Relaxed crystal structures

NbTe5 (Cmcm), relaxed in vdW-DF3-opt2:
{"group": "Cmcm", "cell": {"a": 3.764, "b": 14.008, "c": 13.986}, "sites": [["Nb", "4c", 0, 0.1997, 0.25], ["Te", "4c", 0, 0.8538, 0.25], ["Te", "8f", 0, 0.3022, 0.0666], ["Te", "8f", 0, 0.4177, 0.6483]]}

ZrTe5 (Cmcm), relaxed in vdW-DF3-opt2:
{"group": "Cmcm", "cell": {"a": 4, "b": 14.552, "c": 13.704}, "sites": [["Zr", "4c", 0, 0.1846, 0.25], ["Te", "4c", 0, 0.8382, 0.25], ["Te", "8f", 0, 0.292, 0.0654], ["Te", "8f", 0, 0.4302, 0.6479]]}

TiTe5 (Cmcm), relaxed in vdW-DF3-opt2:
{"group": "Cmcm", "cell": {"a": 3.869, "b": 14.155, "c": 13.678}, "sites": [["Ti", "4c", 0, 0.1893, 0.25], ["Te", "4c", 0, 0.8404, 0.25], ["Te", "8f", 0, 0.2943, 0.0686], ["Te", "8f", 0, 0.4227, 0.6492]]}

TiSe5 (Cmcm), relaxed in vdW-DF3-opt2:
{"group": "Cmcm", "cell": {"a": 3.564, "b": 13.28, "c": 12.162}, "sites": [["Ti", "4c", 0, 0.1831, 0.25], ["Se", "4c", 0, 0.8296, 0.25], ["Se", "8f", 0, 0.2866, 0.0641], ["Se", "8f", 0, 0.4305, 0.6525]]}
